Relaxed structures: amorphous SiO2/HfO2 with an oxide layer of 75% Ho and 25% Dy

Each slab has the added oxide between SiO2 below and HfO2 above. Learned potentials melted, quenched and relaxed it. DFT then relaxed only its middle, for up to 12 steps.

A slab (Dy2Hf24Ho6O108Si24), relaxed in r2SCAN:
164
Lattice="10.5 0 0 0 10.5 0 0 0 29" pbc="T T F"
O 4.413 2.258 5.151
O 3.94 5.146 5.201
O 2.058 3.404 5.34
O 4.41 7.723 5.455
O 5.436 10.142 5.542
O 2.868 0.084 5.612
O 1.858 6.798 5.61
Si 3.628 3.621 5.685
O 9.622 7.086 5.659
O 0.536 1.276 5.848
O 7.02 7.79 5.817
Si 4.308 0.776 5.9
Si 3.434 6.524 5.937
O 0.703 9.109 6.029
Si 5.616 8.594 6.106
O 10.113 3.799 6.181
Si 0.883 2.815 6.269
O 7.891 5.193 6.29
Si 0.564 7.515 6.287
Si 1.424 10.497 6.348
Si 8.194 6.815 6.411
O 8.135 2.381 7.002
Si 8.693 3.921 6.954
O 3.928 3.719 7.274
O 4.317 1.161 7.491
O 3.536 6.479 7.547
O 5.439 8.671 7.723
O 1.507 2.741 7.785
O 0.491 7.145 7.883
O 1.609 0.13 7.97
O 6.822 0.281 8.02
O 8.406 7.182 7.991
Si 4.563 2.6 8.228
Si 7.302 1.797 8.286
O 6.127 2.892 8.326
O 8.848 4.271 8.515
Si 1.221 1.483 8.772
Si 4.173 7.22 8.767
Si 9.74 7.282 8.93
Si 6.03 9.64 8.873
O 10.228 1.419 9.281
O 5.409 6.416 9.298
O 3.891 2.921 9.643
O 3.22 8.114 9.571
O 7.905 1.926 9.789
O 6.763 8.535 9.825
O 4.892 10.454 9.779
O 10.069 6.058 9.92
O 9.926 8.527 9.935
O 2.259 1.018 9.985
Si 8.887 4.958 9.959
O 7.58 5.804 10.363
Si 6.453 6.988 10.454
Si 9.223 1.33 10.575
Si 3.597 0.432 10.721
O 9.424 3.885 10.97
O 8.642 10.395 10.995
Si 3.377 3.169 11.196
O 1.727 3.354 11.181
Ho 1.885 8.205 11.305
Si 9.36 9.034 11.477
O 3.85 1.668 11.817
O 10.141 1.818 11.839
O 5.744 7.042 11.848
O 3.224 9.79 11.791
Si 0.224 3.372 11.886
O 4.177 4.286 11.943
O 8.468 7.933 12.215
O 0.253 9.259 12.265
O 2.283 6.92 12.821
O 0.156 4.282 13.149
Ho 5.386 5.072 13.54
Ho 9.504 6.085 13.669
Dy 6.602 8.016 13.68
O 5.686 10.126 13.765
O 8.682 0.072 13.851
Ho 3.644 0.225 13.877
O 7.363 5.941 13.915
O 4.58 7.029 14.236
Si 2.955 7.315 14.259
O 2.647 8.914 14.512
O 6.403 2.36 14.587
Dy 0.086 9.924 14.564
Hf 7.115 0.466 14.852
O 1.751 1.006 14.89
O 10.123 7.824 15.019
O 4.548 4.289 15.358
O 2.274 6.348 15.384
O 10.009 5.262 15.501
O 7.076 8.966 15.722
O 3.984 1.508 16.027
Si 2.358 1.621 16.27
Hf 5.698 2.807 16.368
O 9.799 0.139 16.518
O 1.857 3.132 16.602
Hf 3.072 5.001 16.684
Hf 10.376 6.781 16.716
O 6.6 0.85 16.938
O 7.818 3.06 17.005
Ho 10.017 3.751 16.981
O 1.902 0.668 17.587
Hf 6.767 9.31 17.616
O 1.162 5.402 17.704
O 4.714 4.006 17.812
O 8.943 5.484 17.756
O 3.501 6.543 17.8
O 9.091 7.972 17.903
O 1.161 8.27 17.992
O 4.811 9.144 17.981
Hf 10.031 9.705 18.179
Hf 2.943 9.41 18.484
Hf 7.982 1.838 18.557
O 10.016 2.419 18.785
O 8.12 10.335 18.793
O 6.871 7.822 18.992
Hf 8.332 6.429 19.34
O 6.339 2.36 19.411
Hf 1.751 6.512 19.397
Ho 4.929 6.985 19.378
Hf 1.408 1.649 19.506
O 2.971 2.806 19.537
Hf 4.756 3.518 19.732
O 0.112 0.037 19.889
O 2.94 0.219 19.921
O 6.59 5.356 19.924
O 3.027 8.048 19.875
O 3.344 5.338 20.024
O 10.287 5.999 19.976
O 1.449 1.536 21.592
O 4.95 1.534 21.59
O 8.451 1.534 21.59
O 1.449 6.787 21.6
O 4.948 6.785 21.595
O 8.454 6.784 21.598
O 1.451 4.261 21.792
O 4.95 4.26 21.791
O 8.453 4.259 21.79
O 1.452 9.509 21.789
O 4.952 9.508 21.787
O 8.455 9.508 21.79
Hf 3.202 0.124 22.075
Hf 6.704 0.122 22.074
Hf 10.203 0.124 22.077
Hf 3.201 5.375 22.083
Hf 6.702 5.373 22.081
Hf 10.202 5.375 22.084
Hf 1.45 2.787 23.178
Hf 4.951 2.785 23.176
Hf 8.452 2.785 23.176
Hf 1.452 8.04 23.182
Hf 4.952 8.038 23.179
Hf 8.454 8.037 23.181
O 3.204 1.493 23.546
O 6.701 1.493 23.544
O 10.199 1.492 23.549
O 6.699 6.745 23.549
O 3.2 3.933 23.606
O 6.701 3.933 23.604
O 10.201 3.932 23.606
O 3.207 6.744 23.555
O 10.2 6.742 23.558
O 3.201 9.186 23.602
O 6.703 9.185 23.601
O 10.204 9.184 23.605

A slab (Dy2Hf24Ho6O108Si24), relaxed in r2SCAN:
164
Lattice="10.5 0 0 0 10.5 0 0 0 29" pbc="T T F"
O 0.461 9.756 5.035
O 0.655 1.933 5.14
O 9.621 7.134 5.23
O 3.019 0.403 5.468
O 9.746 4.379 5.534
Si 1.363 0.512 5.644
Si 9.87 8.713 5.729
O 8.379 9.39 5.718
Si 10.28 2.947 6.125
O 5.738 10.232 6.147
Si 9.252 5.818 6.178
Si 4.124 10.233 6.525
O 7.651 5.815 6.583
O 3.642 8.702 6.586
O 8.962 2.128 6.663
O 4.944 6.432 6.661
Si 7.14 9.61 6.775
O 2.16 6.698 7.124
O 0.056 8.493 7.181
O 1.25 0.537 7.261
Si 3.674 7.267 7.296
O 0.745 3.134 7.441
Si 6.43 6.566 7.376
O 6.796 8.162 7.439
O 10.139 5.967 7.534
Si 0.728 7.141 7.777
O 7.773 0.113 7.889
O 4.055 0.388 8.019
Si 8.644 1.46 8.115
Si 0.999 1.764 8.297
O 6.143 5.999 8.898
O 3.961 7.389 8.892
O 10.059 1.285 8.96
O 7.7 2.414 9.002
O 2.301 1.975 9.195
O 0.901 7.317 9.37
Si 3.441 0.81 9.466
Si 4.879 6.391 9.798
O 3.889 5.115 9.968
O 1.3 4.372 10.199
O 2.49 10.245 10.336
O 4.643 1.266 10.401
Si 7.755 2.73 10.608
O 9.223 3.468 10.718
Si 2.622 5.01 10.915
Si 0.626 7.158 10.953
O 6.535 3.621 11.127
Si 10.429 4.372 11.12
O 10.084 5.935 11.299
O 5.284 6.93 11.263
O 7.667 1.348 11.482
O 2.106 6.477 11.565
O 7.422 8.487 11.627
O 0.115 8.46 11.658
Si 1.923 0.165 11.822
Ho 8.908 9.985 11.759
O 2.526 1.683 12.143
Ho 5.271 2.252 12.064
O 3.133 4.036 12.137
O 0.394 0.413 12.246
Si 6.584 7.311 12.287
O 0.579 3.809 12.533
O 7.514 6.052 12.746
Si 2.008 3.033 12.833
O 2.508 9.648 12.929
Ho 3.512 7.759 13.508
O 5.724 7.686 13.613
O 9.059 9.859 13.946
O 4.399 1.46 14.079
Si 7.667 5.556 14.31
O 3.501 5.671 14.326
Ho 0.767 9.648 14.34
O 1.941 3.149 14.42
O 9.072 4.706 14.44
Dy 0.962 5.496 14.39
O 1.396 7.595 14.45
O 6.516 10.417 14.423
O 6.165 4.788 14.586
Si 4.96 0.184 14.898
Si 8.073 0.184 14.935
O 4.276 9.232 14.956
O 8.482 1.694 15.092
Si 4.745 5.243 15.286
O 7.794 6.779 15.351
Ho 6.33 8.186 15.777
Dy 3.165 2.198 15.956
O 1.392 0.487 16.15
Ho 9.48 3.262 16.076
O 4.994 6.49 16.328
O 8.02 9.87 16.346
O 4.792 0.707 16.429
O 4.233 4.145 16.423
O 0.778 4.842 16.383
O 7.982 4.152 17.139
O 6.079 9.039 17.921
O 9.722 1.643 17.976
O 2.857 6.859 18.05
O 2.998 1.646 18.115
O 9.865 6.83 18.128
O 2.957 9.572 18.148
O 10.085 9.574 18.129
Hf 8.268 0.063 18.228
Hf 1.27 0.21 18.18
Hf 4.48 5.553 18.185
Hf 1.13 5.699 18.169
O 6.539 1.231 18.289
Hf 4.748 0.038 18.42
O 6.466 6.283 18.422
Hf 8.345 5.426 18.541
O 2.598 4.441 18.825
O 10.293 4.365 18.911
O 4.977 3.814 19.25
Hf 6.49 2.598 19.73
Hf 9.792 2.66 19.731
Hf 3.12 2.783 19.713
Hf 6.375 7.915 19.669
Hf 2.9 8.136 19.696
Hf 9.972 8.156 19.689
O 8.09 9.157 19.659
O 8.013 3.887 19.869
O 1.217 9.305 19.934
O 1.184 1.717 19.991
O 4.7 9.177 20.006
O 4.563 6.618 20.079
O 1.155 6.726 20.115
O 8.251 1.328 20.181
O 4.686 1.401 20.159
O 8.239 6.729 20.233
O 2.925 2.579 21.82
O 6.427 2.58 21.82
O 9.928 2.578 21.822
O 2.928 7.83 21.818
O 6.431 7.831 21.817
O 9.931 7.831 21.816
O 2.927 0.052 22.013
O 6.43 0.055 22.014
O 9.927 0.051 22.016
O 2.928 5.303 22.015
O 6.426 5.303 22.015
O 9.925 5.303 22.017
Hf 1.177 1.167 22.304
Hf 4.678 1.167 22.302
Hf 8.179 1.168 22.305
Hf 1.177 6.416 22.3
Hf 4.677 6.418 22.301
Hf 8.175 6.417 22.302
Hf 2.927 3.83 23.404
Hf 6.425 3.83 23.404
Hf 9.926 3.83 23.406
Hf 2.927 9.081 23.402
Hf 6.428 9.081 23.402
Hf 9.928 9.078 23.403
O 1.177 2.535 23.777
O 4.677 2.534 23.774
O 8.178 2.536 23.777
O 1.177 4.976 23.828
O 4.677 4.976 23.829
O 8.174 4.976 23.831
O 1.177 7.785 23.771
O 4.68 7.786 23.772
O 8.178 7.785 23.773
O 1.178 10.226 23.83
O 4.677 10.227 23.826
O 8.177 10.227 23.831

A slab (Dy2Hf24Ho6O108Si24), relaxed in r2SCAN:
164
Lattice="10.5 0 0 0 10.5 0 0 0 29" pbc="T T F"
O 3.448 8.718 5.095
O 0.634 7.739 5.25
O 6.03 9.548 5.225
O 8.596 8.468 5.583
O 4.009 0.845 5.691
Si 2.166 7.961 5.821
Si 4.506 9.771 5.806
O 7.993 0.663 5.856
O 9.42 3.087 5.975
O 2.666 6.396 6.047
Si 7.485 9.611 5.997
O 9.349 5.873 6.066
Si 9.773 7.464 6.139
O 10.472 0.589 6.241
O 3.148 3.468 6.159
Si 9.185 1.55 6.534
Si 3.411 1.947 6.754
Si 9.834 4.478 6.78
Si 2.521 4.906 6.755
O 0.948 4.583 6.929
O 1.863 9.152 6.935
Si 1.078 0.036 7.296
O 2.069 1.305 7.412
O 4.611 9.432 7.404
O 7.209 9.273 7.56
O 10.144 7.732 7.716
O 8.902 1.745 8.134
O 4.399 2.02 8.051
O 3.348 5.159 8.112
O 9.188 4.302 8.268
Si 5.838 8.989 8.358
O 0.243 10.16 8.636
O 5.655 7.423 8.747
Si 10.444 8.606 9.004
O 7.503 5.811 9.277
O 1.292 7.822 9.38
Si 3.629 4.808 9.63
Si 4.106 2.002 9.676
Si 8.564 4.714 9.672
O 5.534 9.801 9.73
Si 9.089 2.011 9.751
O 3.144 3.299 9.922
O 5.18 5.04 9.884
Si 6.131 6.365 9.919
O 3.336 0.621 10.129
O 9.23 8.611 10.056
O 8.079 3.245 10.196
O 0.002 2.638 10.377
O 2.849 5.877 10.544
O 8.924 0.672 10.611
Si 2.226 7.356 10.572
O 3.407 8.415 10.574
O 5.355 2.156 10.721
Si 4.205 9.821 10.673
O 9.452 5.479 10.861
Si 8.728 9.675 11.205
O 6.37 6.754 11.451
O 1.109 7.158 11.744
O 7.261 9.575 11.726
Si 0.302 3.031 11.929
Si 0.148 5.875 11.911
O 1.058 4.533 11.993
Si 5.331 2.662 12.319
O 4.321 9.987 12.252
O 9.729 9.26 12.466
O 3.737 3.015 12.612
O 6.166 3.987 12.616
O 1.158 1.956 12.773
O 9.613 3.308 13.036
Ho 7.433 5.644 12.962
Ho 3.083 1.022 13.336
O 9.82 6.421 13.255
O 5.507 1.431 13.375
Ho 6.2 9.814 13.481
Si 9.493 8.155 13.631
Dy 3.378 4.82 13.785
O 7.914 7.888 13.882
O 2.698 6.888 14.098
O 5.054 8.189 14.613
O 2.789 9.626 14.6
Hf 0.221 2.805 14.718
O 1.561 4.366 14.82
Si 3.438 8.131 14.848
O 0.059 8.403 14.8
O 6.693 5.567 14.975
O 2.011 1.684 15.247
O 9.919 1.07 15.514
Dy 0.525 6.214 15.525
O 7.3 10.037 15.452
O 4.262 4.031 15.584
O 7.232 2.619 15.679
O 9.768 4.209 15.928
Ho 6.915 7.64 15.91
Ho 1.107 10.188 15.959
Hf 6.117 4.162 16.283
Hf 8.068 1.042 16.38
O 3.078 7.786 16.424
O 8.957 6.986 16.487
Ho 3.115 2.633 16.929
O 5.828 6.032 17.477
O 5.817 8.79 17.54
O 5.109 2.524 17.612
O 0.49 8.929 17.639
O 0.476 5.809 17.742
Hf 9.376 4.292 17.904
O 1.892 0.867 17.992
O 9.8 2.354 17.984
O 7.372 3.886 18.124
Hf 4.22 7.588 18.058
O 7.387 0.785 18.288
Hf 9.601 7.534 18.272
O 2.158 3.608 18.567
O 3.344 6.064 18.939
O 8.353 8.805 18.993
O 3.311 9.01 19.04
O 8.546 5.92 19.06
Hf 0.824 2.148 19.225
Hf 6.224 2.238 19.179
Hf 1.461 9.411 19.341
Hf 6.556 9.455 19.255
Hf 1.603 5.479 19.398
Hf 6.592 5.654 19.352
O 0.014 4.053 19.833
O 0.574 7.481 19.823
O 5.674 7.495 19.808
O 5.408 0.549 19.907
O 5.539 4.042 19.931
O 0.215 0.397 19.962
O 6.694 2.248 21.524
O 1.444 2.258 21.523
O 1.447 5.746 21.518
O 6.696 5.75 21.521
O 1.446 9.249 21.522
O 6.697 9.244 21.523
O 4.169 2.247 21.717
O 9.417 2.252 21.715
O 4.171 5.747 21.714
O 9.42 5.75 21.711
O 4.171 9.246 21.714
O 9.422 9.252 21.717
Hf 0.035 0.503 22.007
Hf 5.286 0.497 22.008
Hf 0.038 4.001 22.005
Hf 5.286 3.998 22.007
Hf 0.038 7.498 22.002
Hf 5.289 7.496 22.007
Hf 2.701 2.249 23.106
Hf 7.951 2.249 23.107
Hf 2.702 5.746 23.103
Hf 7.954 5.747 23.105
Hf 2.702 9.246 23.105
Hf 7.952 9.247 23.106
O 1.408 0.504 23.476
O 3.848 0.495 23.53
O 6.658 0.498 23.477
O 9.099 0.5 23.532
O 1.409 4.004 23.48
O 3.851 3.997 23.531
O 6.661 4.001 23.477
O 9.102 3.999 23.53
O 1.41 7.498 23.474
O 3.851 7.496 23.531
O 6.661 7.499 23.481
O 9.102 7.497 23.527

A slab (Dy2Hf24Ho6O108Si24), relaxed in r2SCAN:
164
Lattice="10.5 0 0 0 10.5 0 0 0 29" pbc="T T F"
O 0.962 0.732 5.24
O 6.463 9.793 5.186
O 8.982 10.395 5.247
O 8.366 7.775 5.424
O 3.79 0.089 5.468
O 9.45 2.54 5.488
O 7.145 3.904 5.567
Si 9.97 1.032 5.848
O 9.337 5.275 5.797
Si 7.912 9.303 5.766
O 4.889 5.607 5.871
O 4.597 8.189 5.915
Si 5.062 9.721 6.025
Si 2.286 0.317 6.104
O 4.737 3.018 6.111
Si 8.681 3.822 6.135
Si 5.747 4.28 6.302
Si 9.066 6.73 6.479
Si 4.341 6.861 6.776
O 0.046 7.358 6.809
O 1.889 9.407 6.816
O 2.49 1.681 6.978
O 2.732 6.909 7.121
Si 3.699 2.698 7.3
Si 1.471 7.931 7.373
O 7.829 9.237 7.399
O 9.979 0.842 7.464
O 5.452 10.163 7.564
O 8.011 6.479 7.739
O 8.748 3.639 7.755
O 3.157 4.156 7.841
O 6.177 4.528 7.853
O 5.326 6.929 8.085
O 4.516 2.015 8.519
O 0.675 4.201 8.479
Si 6.609 5.971 8.46
Si 6.807 9.943 8.454
O 7.593 0.872 8.739
Si 9.193 0.722 8.849
Si 9.781 3.596 8.988
O 1.124 8.237 8.953
Si 2.214 4.419 9.132
O 9.819 2.045 9.574
O 9.515 9.866 9.671
O 6.626 9.159 9.816
O 6.857 5.737 10.007
O 2.367 5.813 9.952
Si 3.956 2.126 10.061
O 2.883 3.368 10.185
Si 0.205 8.785 10.171
O 9.518 4.187 10.474
O 2.946 0.962 10.585
O 5.353 2.276 10.884
O 9.843 7.684 10.967
O 1.019 9.785 11.158
O 4.644 6.062 11.376
Si 3.008 6.219 11.423
Si 6.215 5.746 11.487
Si 1.703 0.685 11.641
O 8.081 2.225 11.568
Si 9.635 2.871 11.566
Dy 7.795 8.825 11.598
O 0.478 1.834 11.793
O 2.608 7.683 11.919
Si 6.533 2.623 11.955
O 6.423 4.286 12.23
O 7.21 6.741 12.284
O 2.386 5.174 12.539
Ho 9.4 6.244 12.794
O 9.761 3.835 12.856
O 2.433 0.282 13.023
O 6.987 9.955 13.247
O 6.079 2.091 13.373
O 9.141 8.301 13.464
Hf 2.381 8.795 13.646
Si 2.569 5.498 14.145
O 4.171 8.823 14.383
Ho 5.196 0.368 14.477
O 4.145 5.608 14.477
O 1.851 6.922 14.521
Ho 5.662 3.982 14.619
Hf 8.299 9.559 14.73
Dy 10.426 3.221 14.84
O 9.305 5.471 14.789
O 4.122 2.547 15.009
O 1.047 9.334 15.033
O 1.724 4.51 15.114
O 9.46 1.139 15.158
O 7.581 3.319 15.552
O 1.527 1.823 15.731
O 7.054 8.319 15.685
O 6.876 0.472 15.853
Ho 4.946 7.352 15.927
O 6.337 5.618 15.999
Si 3.117 1.931 16.108
Hf 0.469 0.116 16.341
O 3.689 0.412 16.254
Hf 8.232 5.191 16.374
Hf 8.113 1.778 16.742
Ho 1.208 6.137 16.747
O 9.136 9.614 16.716
O 9.699 3.703 16.91
O 9.593 6.407 17.301
O 3.256 6.804 17.305
O 5.209 9.015 17.494
O 3.338 2.587 17.57
Hf 7.173 9.206 17.553
O 9.918 1.347 17.82
O 1.546 10.277 18.125
O 7.483 3.238 18.293
Ho 3.892 0.001 18.436
O 1.398 4.473 18.39
O 7.067 0.646 18.466
O 7.656 7.653 18.584
O 1.047 7.212 18.8
Hf 10.172 3.467 18.875
Hf 9.485 7.124 19.168
Hf 2.874 3.436 19.313
Hf 2.945 7.072 19.281
Hf 0.175 0.368 19.462
O 1.22 2.206 19.64
Hf 6.906 2.133 19.732
O 4.625 1.944 19.784
O 3.738 5.247 19.813
O 9.46 5.173 19.808
O 3.759 8.79 19.803
O 9.72 9.092 19.826
O 9.104 1.895 19.969
O 2.648 0.1 21.503
O 7.901 0.106 21.489
O 2.649 3.59 21.51
O 7.901 3.602 21.489
O 2.651 7.088 21.502
O 7.903 7.1 21.486
O 5.171 0.102 21.686
O 10.426 0.102 21.698
O 5.173 3.6 21.692
O 10.426 3.6 21.701
O 5.175 7.098 21.683
O 10.429 7.103 21.693
Hf 4.054 1.85 21.988
Hf 9.31 1.852 21.981
Hf 4.056 5.348 21.988
Hf 9.312 5.352 21.977
Hf 4.058 8.848 21.98
Hf 9.313 8.852 21.978
Hf 1.393 0.098 23.089
Hf 6.642 0.103 23.071
Hf 1.391 3.597 23.094
Hf 6.645 3.603 23.074
Hf 1.393 7.097 23.087
Hf 6.644 7.102 23.069
O 7.932 1.856 23.446
O 7.933 5.356 23.441
O 7.932 8.853 23.439
O 0.241 1.849 23.518
O 2.685 1.843 23.467
O 5.493 1.852 23.508
O 2.684 5.347 23.462
O 0.241 5.352 23.514
O 5.494 5.355 23.508
O 0.242 8.85 23.515
O 2.685 8.844 23.451
O 5.493 8.852 23.501

A slab (Dy2Hf24Ho6O108Si24), relaxed in r2SCAN:
164
Lattice="10.5 0 0 0 10.5 0 0 0 29" pbc="T T F"
O 3.967 4.629 5.068
O 3.258 1.998 5.303
O 1.226 3.705 5.359
O 4.621 7.228 5.401
Si 2.859 3.557 5.663
O 6.643 5.344 5.731
Si 5.016 5.669 5.815
O 9.648 1.973 6.131
O 9.304 4.615 6.111
O 6.356 9.007 6.065
O 3.869 9.921 6.12
O 8.404 7.239 6.169
Si 10.417 3.417 6.341
Si 4.815 8.59 6.335
O 8.76 9.915 6.292
Si 3.644 0.997 6.55
Si 8.084 5.656 6.496
Si 7.81 8.662 6.697
Si 8.967 0.831 7.08
O 5.014 1.647 7.138
O 2.965 3.715 7.274
O 4.716 5.544 7.393
O 7.546 1.38 7.638
O 2.458 1.23 7.692
O 0.539 3.223 7.86
O 4.599 8.04 7.864
O 2.336 6.853 8.048
O 8.011 5.58 8.124
Si 2.073 2.758 8.226
Si 6.07 1.26 8.285
Si 3.93 6.607 8.29
O 7.625 8.585 8.33
O 9.85 0.458 8.374
O 5.637 10.237 8.654
O 10.43 6.488 8.848
O 0.984 8.976 8.94
Si 1.195 7.409 9.032
Si 9.027 5.907 9.388
Si 6.641 9.254 9.498
O 5.949 2.166 9.59
Si 0.083 10.139 9.568
O 2.233 2.949 9.81
O 4.044 6.22 9.87
O 9.466 4.626 10.265
O 1.055 0.659 10.353
O 5.845 8.174 10.422
O 8.519 6.977 10.491
O 1.635 7.196 10.57
O 7.383 10.2 10.587
O 9.799 9.306 10.706
O 8.284 2.442 10.816
Si 1.563 2.038 10.977
Si 6.65 2.445 11.035
Si 3.079 6.739 11.061
Si 9.316 3.518 11.403
O 6.106 3.876 11.47
Si 9.187 8.042 11.527
O 0.268 2.744 11.684
O 3.647 8.1 11.831
Si 5.336 8.175 11.976
O 2.735 1.818 12.052
O 6.413 1.337 12.187
O 2.803 5.661 12.198
Si 7.21 10.343 12.284
O 7.956 8.609 12.419
Ho 4.692 4.66 12.723
O 10.187 7.518 12.697
O 5.59 6.823 12.828
O 5.777 9.518 12.766
O 8.98 3.918 12.94
O 8.437 0.268 13.38
Dy 1.897 7.443 13.626
Si 2.899 1.752 13.671
O 4.076 2.845 14.029
O 3.439 0.242 14.105
Ho 9.864 2.118 14.104
O 1.472 1.951 14.347
O 6.012 4.717 14.408
Ho 8.967 8.653 14.393
Ho 8.22 4.855 14.827
O 3.407 6.643 14.765
Ho 5.462 6.923 15.066
O 7.8 6.934 15.125
O 0.609 8.474 15.103
O 7.634 2.37 15.196
Hf 5.591 3.085 15.52
Si 4.191 10.475 15.506
O 9.991 3.864 15.695
O 9.822 0.514 15.83
O 5.375 1.024 15.778
O 4.709 8.979 15.908
O 7.5 9.474 16.047
Hf 8.026 0.875 16.412
O 4.253 4.131 16.555
O 7.015 4.313 16.705
O 3.007 10.495 16.709
Ho 0.917 9.691 16.767
Dy 0.128 3.82 17.684
O 5.574 7.416 17.761
Hf 7.371 8.606 17.804
O 8.884 2.272 17.909
O 9.135 7.718 17.853
O 2.219 8.202 17.956
Hf 4.045 9.066 17.95
O 5.613 2.318 18.067
O 2.152 2.863 18.162
Hf 3.982 3.789 18.392
O 8.293 10.33 18.417
Hf 7.32 3.641 18.46
O 0.662 5.729 18.694
O 5.851 9.853 18.67
O 0.535 0.268 18.834
O 8.835 4.779 18.974
O 3.516 5.568 19.149
O 3.567 0.106 19.302
O 5.826 4.657 19.317
Hf 2.022 1.421 19.546
Hf 9.353 6.636 19.454
Hf 2.03 6.921 19.463
Hf 5.43 1.066 19.605
Hf 9.27 1.128 19.552
Hf 5.431 6.552 19.587
O 7.336 7.475 19.901
O 3.928 7.914 20.018
O 7.339 2.116 20.066
O 0.271 2.502 20.086
O 3.893 2.482 20.11
O 0.34 7.842 20.162
O 2.092 1.274 21.715
O 5.589 1.276 21.714
O 9.088 1.274 21.711
O 2.092 6.524 21.714
O 5.585 6.525 21.716
O 9.09 6.523 21.711
O 2.093 3.801 21.907
O 5.587 3.802 21.908
O 9.092 3.799 21.906
O 2.093 9.051 21.907
O 5.588 9.053 21.905
O 9.09 9.051 21.906
Hf 0.342 2.685 22.194
Hf 3.84 2.684 22.198
Hf 7.339 2.685 22.195
Hf 0.34 7.936 22.193
Hf 3.84 7.934 22.197
Hf 7.339 7.936 22.195
Hf 2.093 0.02 23.298
Hf 5.591 0.021 23.298
Hf 9.091 0.023 23.295
Hf 2.092 5.271 23.297
Hf 5.589 5.27 23.299
Hf 9.091 5.271 23.294
O 0.337 1.316 23.668
O 3.844 1.315 23.674
O 7.342 1.315 23.67
O 0.343 4.123 23.721
O 3.838 4.12 23.729
O 7.34 4.121 23.721
O 0.338 6.565 23.664
O 3.84 6.564 23.672
O 7.342 6.562 23.665
O 0.343 9.375 23.719
O 3.841 9.372 23.725
O 7.339 9.373 23.721

A slab (Dy2Hf24Ho6O108Si24), relaxed in r2SCAN:
164
Lattice="10.5 0 0 0 10.5 0 0 0 30" pbc="T T F"
O 2.502 4.258 5.486
O 5.231 5.897 5.708
O 10.445 3.09 5.905
Si 3.899 4.96 6.136
O 7.493 2.953 6.33
O 7.966 6.501 6.365
Si 1.437 3.488 6.499
O 4.702 3.563 6.463
Si 9.06 3.06 6.845
Si 6.396 6.218 6.852
O 0.376 6.528 6.878
O 3.147 6.063 7.108
O 2.119 2.193 7.163
Si 6.14 3.351 7.213
Si 9.309 6.097 7.248
O 9.16 4.525 7.489
O 5.918 7.503 7.708
O 6.425 4.864 7.789
Si 1.668 5.991 7.799
O 9.197 1.808 7.878
O 1.319 4.409 7.859
O 5.834 2.175 8.282
O 5.696 10.062 8.447
O 3.481 0.656 8.528
Si 2.323 1.757 8.716
O 9.209 6.753 8.696
Si 5.029 0.92 8.947
Si 6.169 8.598 8.868
O 7.749 8.847 9.059
O 0.892 1.212 9.237
O 1.892 6.64 9.278
Si 9.854 1.72 9.361
O 2.935 2.908 9.732
Si 8.766 7.854 9.804
O 9.754 3.192 9.961
O 5.504 7.926 10.167
O 10.009 8.68 10.434
O 9.281 0.685 10.503
O 5.163 1.06 10.542
O 5.291 3.873 10.768
Si 1.593 6.046 10.754
Si 3.628 3.72 10.96
O 2.889 5.15 11.091
O 0.176 5.278 11.084
O 7.918 7.307 11.078
Si 9.634 4.034 11.312
O 8.036 4.4 11.424
Si 10.033 10.015 11.372
Si 6.34 7.517 11.492
Si 6.444 4.525 11.746
O 1.109 10.37 11.668
O 1.678 7.285 11.762
O 5.966 6.024 11.998
O 3.454 3.119 12.446
Dy 5.058 1.592 12.545
O 10.116 3.111 12.575
O 5.969 8.605 12.572
O 9.262 9.783 12.835
Si 1.939 10.387 13.083
O 6.245 3.667 13.151
Si 1.121 7.487 13.245
O 3.506 0.213 13.255
O 9.99 7.391 13.316
O 1.715 8.915 13.73
O 0.982 0.945 13.939
Si 0.213 2.46 13.948
Si 9.213 8.628 14.04
O 6.559 0.882 14.059
O 1.568 6.366 14.289
Ho 2.898 4.688 14.419
Ho 5.833 9.441 14.419
O 1.328 3.333 14.638
O 5.088 5.643 14.612
O 7.753 8.225 14.636
Si 5.739 4.192 14.659
O 9.525 2.04 14.976
O 4.59 3.101 15.096
O 10.13 8.921 15.378
O 7.022 4.157 15.644
Ho 7.459 1.856 15.724
Ho 0.162 0.388 16.095
Dy 7.152 6.503 16.125
O 2.854 7.674 16.338
O 5.56 8.37 16.326
Ho 0.828 6.937 16.383
O 2.22 5.011 16.522
O 5.62 0.672 16.641
O 2.295 0.191 16.799
Ho 3.747 1.85 16.756
O 9.279 5.988 16.757
O 8.615 0.469 16.958
Si 4.283 7.543 16.955
O 5.02 6.117 17.249
Hf 5.742 9.983 18.224
O 4.314 3.467 18.265
O 0.275 0.809 18.435
O 2.23 2.41 18.389
O 0.136 3.725 18.422
Hf 2.13 4.54 18.372
O 7.263 6.2 18.384
O 4.163 8.482 18.358
O 7.463 8.836 18.414
O 0.312 8.882 18.36
O 7.434 3.726 18.495
Hf 9.136 5.079 18.558
O 0.827 6.209 18.665
Hf 2.036 10.29 18.75
Hf 5.611 4.949 18.849
Hf 8.944 10.321 18.833
O 4.104 0.612 18.907
O 6.965 0.781 19.187
O 3.501 5.794 19.344
Hf 0.44 2.335 19.914
Hf 3.659 2.32 19.992
Hf 7.387 7.552 19.997
Hf 0.297 7.667 19.958
Hf 7.532 2.492 20.085
O 9.145 6.447 20.068
O 9.183 1.253 20.24
Hf 4.058 7.502 20.151
O 2.191 8.618 20.328
O 2.027 0.985 20.416
O 5.753 6.311 20.374
O 5.667 8.888 20.45
O 5.601 3.413 20.474
O 2.126 3.682 20.513
O 9.155 3.739 20.512
O 9.13 8.933 20.476
O 0.391 2.482 22.152
O 3.888 2.482 22.153
O 7.39 2.484 22.152
O 0.392 7.732 22.154
O 3.89 7.732 22.155
O 7.393 7.733 22.155
O 0.397 5.009 22.349
O 3.895 5.008 22.349
O 7.396 5.011 22.346
O 0.395 10.258 22.348
O 3.894 10.258 22.349
O 7.395 10.259 22.346
Hf 2.145 3.893 22.639
Hf 5.645 3.895 22.636
Hf 9.145 3.896 22.636
Hf 2.144 9.144 22.64
Hf 5.644 9.146 22.638
Hf 9.144 9.145 22.639
Hf 0.395 1.231 23.736
Hf 3.895 1.231 23.737
Hf 7.396 1.231 23.735
Hf 0.397 6.48 23.739
Hf 3.897 6.479 23.739
Hf 7.397 6.48 23.738
O 2.141 2.523 24.111
O 5.642 2.525 24.108
O 9.142 2.525 24.108
O 2.142 7.773 24.114
O 5.643 7.774 24.11
O 9.145 7.775 24.112
O 2.146 0.082 24.163
O 5.647 0.083 24.162
O 9.145 0.083 24.162
O 2.148 5.332 24.164
O 5.648 5.333 24.162
O 9.146 5.333 24.162
